Relaxed surfaces of CsNaCa2Re2O10 (P4/nmm)

Miller indices refer to the conventional cell with roughly a = 5.6 Å, c = 18.5 Å. A slab's termination, or an adsorbate's site, needn't be the most stable one. Unless it was free, the lattice is the bulk crystal's, which may come from another functional.

A (001) slab (4 Ca, 2 Cs, 2 Na, 20 O and 4 Re atoms), relaxed in r2SCAN:
32
Lattice="5.5571 0 0 0 5.5571 0 0 0 32.1098" pbc="T T F"
O 4.168 4.168 8.196
Cs 1.389 1.389 8.517
Re 4.168 4.168 9.93
O 2.93 2.93 10.47
O 5.405 2.93 10.47
O 2.93 5.405 10.47
O 5.405 5.405 10.47
Ca 4.168 1.389 11.887
Ca 1.389 4.168 11.887
O 0.148 0.148 13.298
O 2.631 0.148 13.298
O 0.148 2.631 13.298
O 2.631 2.631 13.298
Re 1.389 1.389 13.84
Na 4.168 4.168 14.282
O 1.389 1.389 15.559
O 4.168 4.168 16.551
Na 1.389 1.389 17.827
Re 4.168 4.168 18.27
O 2.926 2.926 18.812
O 5.409 2.926 18.812
O 2.926 5.409 18.812
O 5.409 5.409 18.812
Ca 4.168 1.389 20.222
Ca 1.389 4.168 20.222
O 0.152 0.152 21.64
O 2.627 0.152 21.64
O 0.152 2.627 21.64
O 2.627 2.627 21.64
Re 1.389 1.389 22.18
Cs 4.168 4.168 23.593
O 1.389 1.389 23.913

A (102) slab (12 Ca, 6 Cs, 6 Na, 60 O and 12 Re atoms), relaxed in r2SCAN:
96
Lattice="5.5571 0 0 0 21.6219 0 0 0 30.1191" pbc="T T F"
O 0.121 12.578 8.356
O 2.657 12.578 8.356
Cs 4.168 15.118 8.539
Na 4.168 4.227 8.91
O 0.12 2.548 9.094
O 2.658 2.548 9.094
Ca 4.168 10.965 9.106
O 4.168 6.416 9.252
O 2.943 9.008 9.506
O 5.393 9.008 9.506
Re 1.389 12.612 9.633
Ca 4.168 0.857 9.685
O 4.168 17.857 9.842
O 2.937 20.49 9.981
O 5.398 20.49 9.981
Re 4.168 7.854 10.22
O 1.389 14.255 10.241
Re 1.389 2.472 10.391
O 0.177 11.633 10.646
O 2.602 11.633 10.646
Re 4.168 19.361 10.718
O 1.389 4.019 11.152
Ca 1.389 9.526 11.215
O 0.163 1.406 11.292
O 2.616 1.406 11.292
O 2.925 7.618 11.553
O 5.411 7.618 11.553
Ca 1.389 20.973 11.776
O 2.938 19.162 12.068
O 5.398 19.162 12.068
Cs 1.389 16.695 12.306
Na 1.389 5.992 12.353
Cs 4.168 12.331 13.046
Na 4.168 1.397 13.112
O 0.155 9.863 13.285
O 2.624 9.863 13.285
Ca 4.168 8.018 13.596
O 0.148 21.378 13.842
O 2.631 21.378 13.842
O 4.168 3.451 14.039
Ca 4.168 19.529 14.126
O 2.925 6.027 14.167
O 5.41 6.027 14.167
Re 1.389 9.68 14.623
O 4.168 14.932 14.598
O 2.931 17.52 14.717
O 5.405 17.52 14.717
Re 4.168 4.916 14.94
Re 1.389 21.189 15.179
O 0.152 8.584 15.403
O 2.626 8.584 15.403
O 1.389 11.173 15.521
Re 4.168 16.425 15.496
Ca 1.389 6.576 15.993
O 0.147 20.078 15.952
O 2.632 20.078 15.952
O 1.389 1.032 16.08
O 2.926 4.727 16.278
O 5.41 4.727 16.278
Ca 1.389 18.087 16.523
O 2.933 16.242 16.834
O 5.402 16.242 16.834
Na 1.389 3.086 17.007
Cs 1.389 13.774 17.073
Cs 4.168 9.409 17.813
Na 4.168 20.112 17.766
O 0.16 6.942 18.052
O 2.619 6.942 18.052
Ca 4.168 5.131 18.343
O 0.146 18.487 18.566
O 2.632 18.487 18.566
O 2.941 3.077 18.827
O 5.394 3.077 18.827
Ca 4.168 16.579 18.904
O 4.168 0.463 18.967
Re 1.389 6.744 19.401
O 2.956 14.472 19.473
O 5.38 14.472 19.473
Re 4.168 2.011 19.728
O 4.168 11.85 19.878
Re 1.389 18.25 19.899
O 0.159 5.614 20.138
O 2.62 5.614 20.138
O 1.389 8.247 20.278
Ca 1.389 3.626 20.434
Re 4.168 13.493 20.486
O 0.164 17.096 20.613
O 2.614 17.096 20.613
O 1.389 19.688 20.867
O 2.899 1.935 21.025
O 5.437 1.935 21.025
Ca 1.389 15.14 21.013
Na 1.389 0.256 21.209
Cs 1.389 10.987 21.58
O 2.9 13.527 21.763
O 5.436 13.527 21.763

A (112) slab (12 Ca, 6 Cs, 6 Na, 60 O and 12 Re atoms), relaxed in r2SCAN with the first 38 atoms held:
96
Lattice="7.8589 0 0 0 20.143 0 0 0 29.7128" pbc="T T F"
Re 3.929 19.211 12.468
O 2.183 19.709 12.678
O 5.676 19.709 12.678
O 2.183 11.379 13.416
O 5.676 11.379 13.416
Re 3.929 11.876 13.627
O 1.756 2.167 13.781
O 6.103 2.167 13.781
O 0 8.092 13.931
Re 0 2.666 13.992
Na 3.929 3.074 14.165
Cs 0 13.216 14.195
O 3.929 7.929 14.315
O 3.929 13.48 14.307
O 3.929 19.027 14.287
O 0 4.248 14.663
Ca 1.965 9.309 14.673
Ca 5.894 9.309 14.673
O 0 18.857 14.688
Ca 1.965 0.102 15.04
Ca 5.894 0.102 15.04
O 3.929 10.697 15.025
O 3.929 5.163 15.05
O 0 1.482 15.398
O 0 10.527 15.426
O 0 16.074 15.406
Na 0 6.338 15.548
Cs 3.929 16.339 15.518
Re 3.929 6.745 15.721
O 3.929 1.319 15.782
O 2.173 7.244 15.932
O 5.685 7.244 15.932
Re 0 17.678 16.086
O 1.747 18.176 16.296
O 6.112 18.176 16.296
O 1.747 9.846 17.034
O 6.112 9.846 17.034
Re 0 10.343 17.245
O 3.929 5.12 8.868
O 0 14.901 9.016
O 1.582 12.962 9.803
O 6.276 12.962 9.803
O 2.27 3.586 10.13
O 5.589 3.586 10.13
Cs 3.929 14.727 10.091
Re 0 13.688 10.267
Re 3.929 4.304 10.384
Na 0 4.493 10.525
O 0 9.498 10.722
O 3.929 0.239 11.055
Ca 1.759 11.057 11.187
Ca 6.1 11.057 11.187
O 0 6.711 11.403
O 3.929 5.65 11.479
Ca 2.169 1.792 11.551
Ca 5.69 1.792 11.551
O 0 12.213 11.614
O 0 14.813 11.627
O 3.929 11.909 11.763
O 3.929 17.6 11.821
O 3.929 2.981 11.93
Cs 0 17.686 11.94
O 0 2.701 12.127
Na 3.929 7.715 12.096
Re 0 8.289 12.091
O 1.776 8.781 12.285
O 6.083 8.781 12.285
O 2.154 0.631 17.428
O 5.705 0.631 17.428
Re 3.929 1.122 17.622
Na 0 1.696 17.617
O 3.929 6.711 17.586
O 0 6.431 17.783
Cs 3.929 11.868 17.773
O 0 11.954 17.892
O 0 17.645 17.95
O 3.929 14.741 18.085
O 3.929 17.341 18.099
O 0 3.762 18.234
Ca 1.76 7.619 18.162
Ca 6.099 7.619 18.162
O 3.929 2.7 18.31
Ca 2.17 18.497 18.525
Ca 5.688 18.497 18.525
O 0 9.173 18.658
O 3.929 20.056 18.99
Na 3.929 4.918 19.187
Re 0 5.107 19.329
Re 3.929 15.866 19.445
O 1.659 5.825 19.583
O 6.2 5.825 19.583
Cs 0 14.828 19.621
O 2.347 16.592 19.91
O 5.512 16.592 19.91
O 3.929 14.653 20.696
O 0 4.291 20.845

A (103) slab (12 Ca, 6 Cs, 6 Na, 60 O and 12 Re atoms), relaxed in r2SCAN with the first 38 atoms held:
96
Lattice="5.5571 0 0 0 24.9381 0 0 0 29.082" pbc="T T F"
Ca 1.389 7.21 12.161
Na 4.168 24.015 12.323
O 4.168 15.769 12.383
Na 1.389 3.571 12.626
O 1.389 11.817 12.566
Ca 4.168 20.377 12.788
O 0.148 22.256 12.808
O 2.631 22.256 12.808
O 2.933 18.293 12.99
O 5.403 18.293 12.99
Re 4.168 17.065 13.548
O 4.168 0.765 13.84
Re 1.389 21.829 14.093
Ca 4.168 5.352 14.227
O 0.154 7.23 14.255
O 2.624 7.23 14.255
O 2.926 3.276 14.427
O 5.409 3.276 14.427
Cs 4.168 9.746 14.441
Cs 1.389 14.126 14.641
O 0.148 20.596 14.655
O 2.631 20.596 14.655
O 2.933 16.641 14.827
O 5.403 16.641 14.827
Ca 1.389 18.52 14.855
Re 4.168 2.043 14.989
O 1.389 23.107 15.242
Re 1.389 6.807 15.535
O 0.154 5.579 16.092
O 2.624 5.579 16.092
O 2.926 1.616 16.274
O 5.409 1.616 16.274
Ca 1.389 3.495 16.294
O 4.168 12.055 16.516
Na 4.168 20.3 16.456
O 1.389 8.102 16.699
Na 1.389 24.794 16.759
Ca 4.168 16.662 16.921
O 4.168 19.496 8.327
O 0.122 0.904 8.616
O 2.656 0.904 8.616
Na 4.168 2.565 8.741
O 2.933 22.067 8.875
O 5.403 22.067 8.875
Ca 4.168 24.063 8.891
Re 4.168 20.835 9.414
O 4.168 4.582 9.638
Re 1.389 0.607 9.881
O 0.124 10.887 10.165
O 2.655 10.887 10.165
O 2.944 7.074 10.362
O 5.392 7.074 10.362
Ca 4.168 9.061 10.381
Cs 1.389 18.062 10.388
O 0.162 24.343 10.583
O 2.617 24.343 10.583
Cs 4.168 13.251 10.718
O 2.936 20.404 10.717
O 5.4 20.404 10.717
Ca 1.389 22.231 10.713
O 1.389 1.997 10.906
Re 4.168 5.807 10.859
Re 1.389 10.515 11.399
O 0.168 9.293 12.048
O 2.611 9.293 12.048
O 2.926 5.329 12.126
O 5.409 5.329 12.126
O 2.947 14.578 17.034
O 5.389 14.578 17.034
O 0.148 18.542 16.956
O 2.631 18.542 16.956
Re 4.168 13.357 17.683
Re 1.389 18.064 18.223
O 4.168 21.875 18.176
Ca 4.168 1.641 18.369
O 0.157 3.468 18.365
O 2.621 3.468 18.365
Cs 1.389 10.621 18.364
O 2.94 24.467 18.499
O 5.396 24.467 18.499
Cs 4.168 5.81 18.694
Ca 1.389 14.811 18.701
O 0.165 16.798 18.72
O 2.613 16.798 18.72
O 2.902 12.985 18.917
O 5.433 12.985 18.917
Re 4.168 23.265 19.201
O 1.389 19.29 19.444
Re 1.389 3.037 19.668
O 0.154 1.805 20.207
O 2.625 1.805 20.207
Ca 1.389 24.747 20.191
Na 1.389 21.307 20.341
O 2.901 22.967 20.466
O 5.435 22.967 20.466
O 1.389 4.376 20.755

A (113) slab (16 Ca, 8 Cs, 8 Na, 80 O and 16 Re atoms), relaxed in r2SCAN with the first 70 atoms held:
128
Lattice="7.8589 0 0 3.9295 21.976 0 0 0 32.2505" pbc="T T F"
O 2.173 9.099 12.63
O 5.685 9.099 12.63
O 7.859 12.421 12.671
O 3.929 20.992 12.947
O 2.173 2.338 12.988
O 5.685 2.338 12.988
Re 3.929 2.795 13.279
O 7.859 20.758 13.315
Na 7.859 3.169 13.516
O 7.859 17.895 13.565
Cs 3.929 18.138 13.719
Ca 1.965 0.094 13.89
Ca 5.894 0.094 13.89
O 3.929 8.157 14.112
O 6.112 11.484 14.145
O 9.606 11.484 14.145
O 3.929 4.245 14.201
Re 7.859 11.94 14.435
O 3.929 1.396 14.47
O 7.859 7.933 14.464
Re 7.859 19.365 14.499
O 7.859 5.084 14.733
O 7.859 1.172 14.823
O 6.112 19.821 14.789
O 9.606 19.821 14.789
Ca 1.965 9.235 15.044
Ca 5.894 9.235 15.044
Cs 3.929 13.167 15.216
Na 3.929 6.16 15.418
O 7.859 13.41 15.37
O 7.859 10.547 15.62
Re 7.859 6.534 15.655
O 1.756 6.991 15.946
O 6.103 6.991 15.946
O 3.929 10.313 15.987
O 1.756 0.23 16.305
O 6.103 0.23 16.305
O 7.859 18.884 16.263
Re 7.859 0.687 16.595
O 3.929 18.651 16.631
Na 3.929 1.061 16.833
O 3.929 15.787 16.881
Cs 7.859 16.03 17.035
Ca 5.894 19.962 17.206
Ca 9.824 19.962 17.206
O 7.859 6.049 17.428
O 7.859 2.138 17.517
O 2.183 9.376 17.462
O 5.676 9.376 17.462
O 3.929 5.825 17.78
Re 3.929 9.832 17.752
Re 3.929 17.257 17.815
O 3.929 21.264 17.786
O 3.929 2.976 18.05
O 5.676 17.714 18.105
O 10.042 17.714 18.105
O 7.859 21.04 18.139
Ca 1.965 7.127 18.361
Ca 5.894 7.127 18.361
Cs 7.859 11.06 18.532
Na 7.859 4.053 18.734
O 3.929 11.302 18.686
O 3.929 8.439 18.936
Re 3.929 4.426 18.972
O 2.173 4.883 19.262
O 5.685 4.883 19.262
O 7.859 8.205 19.304
O 3.929 16.777 19.579
O 6.103 20.098 19.621
O 9.615 20.098 19.621
O 7.859 5.969 8.498
O 1.669 4.333 9.593
O 6.19 4.333 9.593
Re 7.859 5.001 9.921
O 7.859 0.907 9.98
Na 3.929 5.171 10.144
O 3.929 15.603 10.218
O 3.929 20.021 10.281
Cs 7.859 20.115 10.53
Ca 1.759 2.353 10.727
Ca 6.1 2.353 10.727
O 5.525 13.621 10.823
O 10.193 13.621 10.823
O 7.859 6.216 11.157
O 3.929 10.074 11.188
Re 3.929 21.492 11.172
O 7.859 3.486 11.282
Re 3.929 14.283 11.348
O 3.929 3.143 11.447
O 3.929 7.203 11.387
O 5.699 21.952 11.444
O 10.019 21.952 11.444
Cs 7.859 15.239 11.638
Ca 2.183 11.548 11.905
Ca 5.676 11.548 11.905
Na 7.859 8.066 12.258
Re 3.929 8.646 12.331
O 3.929 12.63 12.497
O 3.929 15.234 12.826
O 7.859 13.964 19.425
O 7.859 16.567 19.754
Re 7.859 20.552 19.92
Na 3.929 21.131 19.992
Ca 6.113 17.649 20.345
Ca 9.605 17.649 20.345
Cs 3.929 13.958 20.613
O 3.929 4.078 20.803
O 1.769 7.245 20.806
O 6.09 7.245 20.806
O 3.929 0.018 20.863
Re 7.859 14.914 20.903
O 7.859 3.735 20.968
O 7.859 1.005 21.094
Re 7.859 7.705 21.078
O 7.859 19.123 21.063
O 6.263 15.576 21.428
O 9.455 15.576 21.428
Ca 1.759 4.868 21.524
Ca 6.1 4.868 21.524
Cs 3.929 9.082 21.721
O 7.859 9.176 21.969
O 7.859 13.594 22.033
Na 3.929 2.05 22.107
Re 7.859 2.22 22.33
O 7.859 6.314 22.271
O 1.669 2.889 22.658
O 6.19 2.889 22.658
O 7.859 1.253 23.753

A (110) slab (12 Ca, 6 Cs, 6 Na, 60 O and 12 Re atoms), relaxed in r2SCAN with the first 52 atoms held:
96
Lattice="7.8589 0 0 0 18.5467 0 0 0 31.6711" pbc="T T F"
O 3.929 1.408 13.866
Cs 0 1.696 13.866
Re 3.929 3.151 13.866
O 2.183 3.691 13.866
O 5.676 3.691 13.866
O 1.756 6.516 13.866
O 6.103 6.516 13.866
Re 0 7.058 13.866
Na 3.929 7.501 13.866
O 0 8.777 13.866
O 3.929 9.77 13.866
Na 0 11.046 13.866
Re 3.929 11.489 13.866
O 2.173 12.03 13.866
O 5.685 12.03 13.866
O 1.747 14.856 13.866
O 6.112 14.856 13.866
Re 0 15.396 13.866
Cs 3.929 16.851 13.866
O 0 17.138 13.866
O 3.929 3.691 15.613
O 0 6.516 15.622
O 3.929 12.03 15.622
O 0 14.856 15.613
Ca 1.965 5.106 15.831
Ca 5.894 5.106 15.831
Ca 1.965 13.441 15.831
Ca 5.894 13.441 15.831
O 0 3.691 16.049
O 3.929 6.516 16.04
O 0 12.03 16.04
O 3.929 14.856 16.049
O 0 1.408 17.796
Cs 3.929 1.696 17.796
Re 0 3.151 17.796
O 1.747 3.691 17.796
O 6.112 3.691 17.796
O 2.173 6.516 17.796
O 5.685 6.516 17.796
Re 3.929 7.058 17.796
Na 0 7.501 17.796
O 3.929 8.777 17.796
O 0 9.77 17.796
Na 3.929 11.046 17.796
Re 0 11.489 17.796
O 1.756 12.03 17.796
O 6.103 12.03 17.796
O 2.183 14.856 17.796
O 5.676 14.856 17.796
Re 3.929 15.396 17.796
Cs 0 16.851 17.796
O 3.929 17.138 17.796
O 0 2.05 8.427
O 3.929 16.497 8.427
Cs 3.929 1.61 9.555
Cs 0 16.937 9.555
O 1.584 3.53 9.916
O 6.275 3.53 9.916
O 2.345 15.016 9.916
O 5.514 15.016 9.916
Re 0 2.684 10.047
Re 3.929 15.862 10.047
O 0 1.135 10.878
O 3.929 17.412 10.878
O 0 3.565 11.87
Ca 1.743 4.788 11.908
Ca 6.116 4.788 11.908
Ca 2.187 13.759 11.908
Ca 5.672 13.759 11.908
O 3.929 14.982 11.87
O 3.929 3.858 12.142
O 0 6.47 12.13
O 3.929 12.077 12.13
O 0 14.689 12.142
O 0 3.695 19.542
O 3.929 6.352 19.518
O 0 12.194 19.518
O 3.929 14.852 19.542
Ca 1.75 5.362 19.734
Ca 6.109 5.362 19.734
Ca 2.179 13.184 19.734
Ca 5.68 13.184 19.734
O 0 6.595 19.81
O 3.929 11.952 19.81
O 0 8.922 21.261
O 3.929 9.625 21.261
O 1.653 6.485 21.71
O 6.206 6.485 21.71
Na 3.929 7.427 21.729
Na 0 11.12 21.729
O 2.277 12.062 21.71
O 5.582 12.062 21.71
Re 0 7.262 21.76
Re 3.929 11.285 21.76
O 0 7.421 23.468
O 3.929 11.126 23.468

A (110) slab (20 Ca, 10 Cs, 10 Na, 100 O and 20 Re atoms), relaxed in r2SCAN with the first 52 atoms held:
160
Lattice="7.8589 0 0 0 18.5467 0 0 0 39.53" pbc="T T F"
O 0 1.408 17.796
Cs 3.929 1.696 17.796
Re 0 3.151 17.796
O 1.747 3.691 17.796
O 6.112 3.691 17.796
O 2.173 6.516 17.796
O 5.685 6.516 17.796
Re 3.929 7.058 17.796
Na 0 7.501 17.796
O 3.929 8.777 17.796
O 0 9.77 17.796
Na 3.929 11.046 17.796
Re 0 11.489 17.796
O 1.756 12.03 17.796
O 6.103 12.03 17.796
O 2.183 14.856 17.796
O 5.676 14.856 17.796
Re 3.929 15.396 17.796
Cs 0 16.851 17.796
O 3.929 17.138 17.796
O 0 3.691 19.542
O 3.929 14.856 19.542
O 3.929 6.516 19.552
O 0 12.03 19.552
Ca 1.965 5.106 19.76
Ca 5.894 5.106 19.76
Ca 1.965 13.441 19.76
Ca 5.894 13.441 19.76
O 3.929 3.691 19.978
O 0 6.516 19.969
O 3.929 12.03 19.969
O 0 14.856 19.978
O 3.929 1.408 21.725
Cs 0 1.696 21.725
Re 3.929 3.151 21.725
O 2.183 3.691 21.725
O 5.676 3.691 21.725
O 1.756 6.516 21.725
O 6.103 6.516 21.725
Re 0 7.058 21.725
Na 3.929 7.501 21.725
O 0 8.777 21.725
O 3.929 9.77 21.725
Na 0 11.046 21.725
Re 3.929 11.489 21.725
O 2.173 12.03 21.725
O 5.685 12.03 21.725
O 1.747 14.856 21.725
O 6.112 14.856 21.725
Re 0 15.396 21.725
Cs 3.929 16.851 21.725
O 0 17.138 21.725
O 0 1.67 8.63
O 3.929 16.876 8.63
Cs 3.929 1.438 9.313
Cs 0 17.109 9.313
O 1.578 3.268 10.01
O 6.281 3.268 10.01
O 2.352 15.278 10.01
O 5.507 15.278 10.01
Re 0 2.425 10.216
Re 3.929 16.121 10.216
O 0 0.915 11.115
O 3.929 17.632 11.115
Ca 1.735 4.647 11.931
Ca 6.124 4.647 11.931
Ca 2.194 13.9 11.931
Ca 5.664 13.9 11.931
O 0 3.374 11.972
O 0 6.278 12.005
O 3.929 12.268 12.005
O 3.929 15.173 11.972
O 3.929 3.974 12.257
O 0 14.573 12.257
O 0 8.71 13.563
O 3.929 9.836 13.563
O 1.78 6.49 13.72
O 6.079 6.49 13.72
Re 0 6.989 13.688
Re 3.929 11.558 13.688
O 2.15 12.057 13.72
O 5.709 12.057 13.72
O 3.929 1.492 13.937
Re 3.929 3.219 13.949
Re 0 15.328 13.949
O 0 17.055 13.937
Cs 0 1.493 14.028
O 2.15 3.628 13.969
O 5.709 3.628 13.969
Na 3.929 7.591 14.009
Na 0 10.955 14.009
O 1.779 14.918 13.969
O 6.08 14.918 13.969
Cs 3.929 17.054 14.028
O 0 6.549 15.476
O 3.929 11.998 15.476
O 3.929 3.802 15.673
O 0 14.744 15.673
Ca 1.935 5.126 15.816
Ca 5.924 5.126 15.816
Ca 1.994 13.42 15.816
Ca 5.865 13.42 15.816
O 3.929 6.561 16.03
O 0 11.986 16.03
O 0 3.741 16.071
O 3.929 14.805 16.071
O 3.929 3.646 23.484
O 0 6.492 23.468
O 3.929 12.055 23.468
O 0 14.901 23.484
Ca 1.93 5.066 23.696
Ca 5.929 5.066 23.696
Ca 2 13.48 23.696
Ca 5.859 13.48 23.696
O 3.929 6.423 23.84
O 0 12.123 23.84
O 0 3.666 24.02
O 3.929 14.881 24.02
Cs 3.929 1.673 25.639
O 2.147 6.548 25.557
O 5.712 6.548 25.557
Re 3.929 6.969 25.584
Na 0 7.625 25.605
Na 3.929 10.922 25.605
Re 0 11.578 25.584
O 1.782 11.999 25.557
O 6.077 11.999 25.557
Cs 0 16.874 25.639
O 3.929 8.679 25.658
O 0 9.868 25.658
O 0 1.399 25.758
Re 0 3.139 25.784
O 1.758 3.68 25.765
O 6.101 3.68 25.765
O 2.171 14.867 25.765
O 5.688 14.867 25.765
Re 3.929 15.408 25.784
O 3.929 17.148 25.758
O 3.929 6.193 27.277
O 0 12.353 27.277
O 0 3.697 27.512
O 3.929 14.849 27.512
Ca 1.746 5.393 27.553
Ca 6.113 5.393 27.553
O 0 6.636 27.601
O 3.929 11.91 27.601
Ca 2.183 13.154 27.553
Ca 5.676 13.154 27.553
O 0 8.979 29
O 3.929 9.567 29
O 1.653 6.55 29.508
O 6.206 6.55 29.508
Re 0 7.331 29.536
Re 3.929 11.216 29.536
O 2.277 11.996 29.508
O 5.582 11.996 29.508
Na 3.929 7.402 29.562
Na 0 11.145 29.562
O 0 7.532 31.24
O 3.929 11.014 31.24
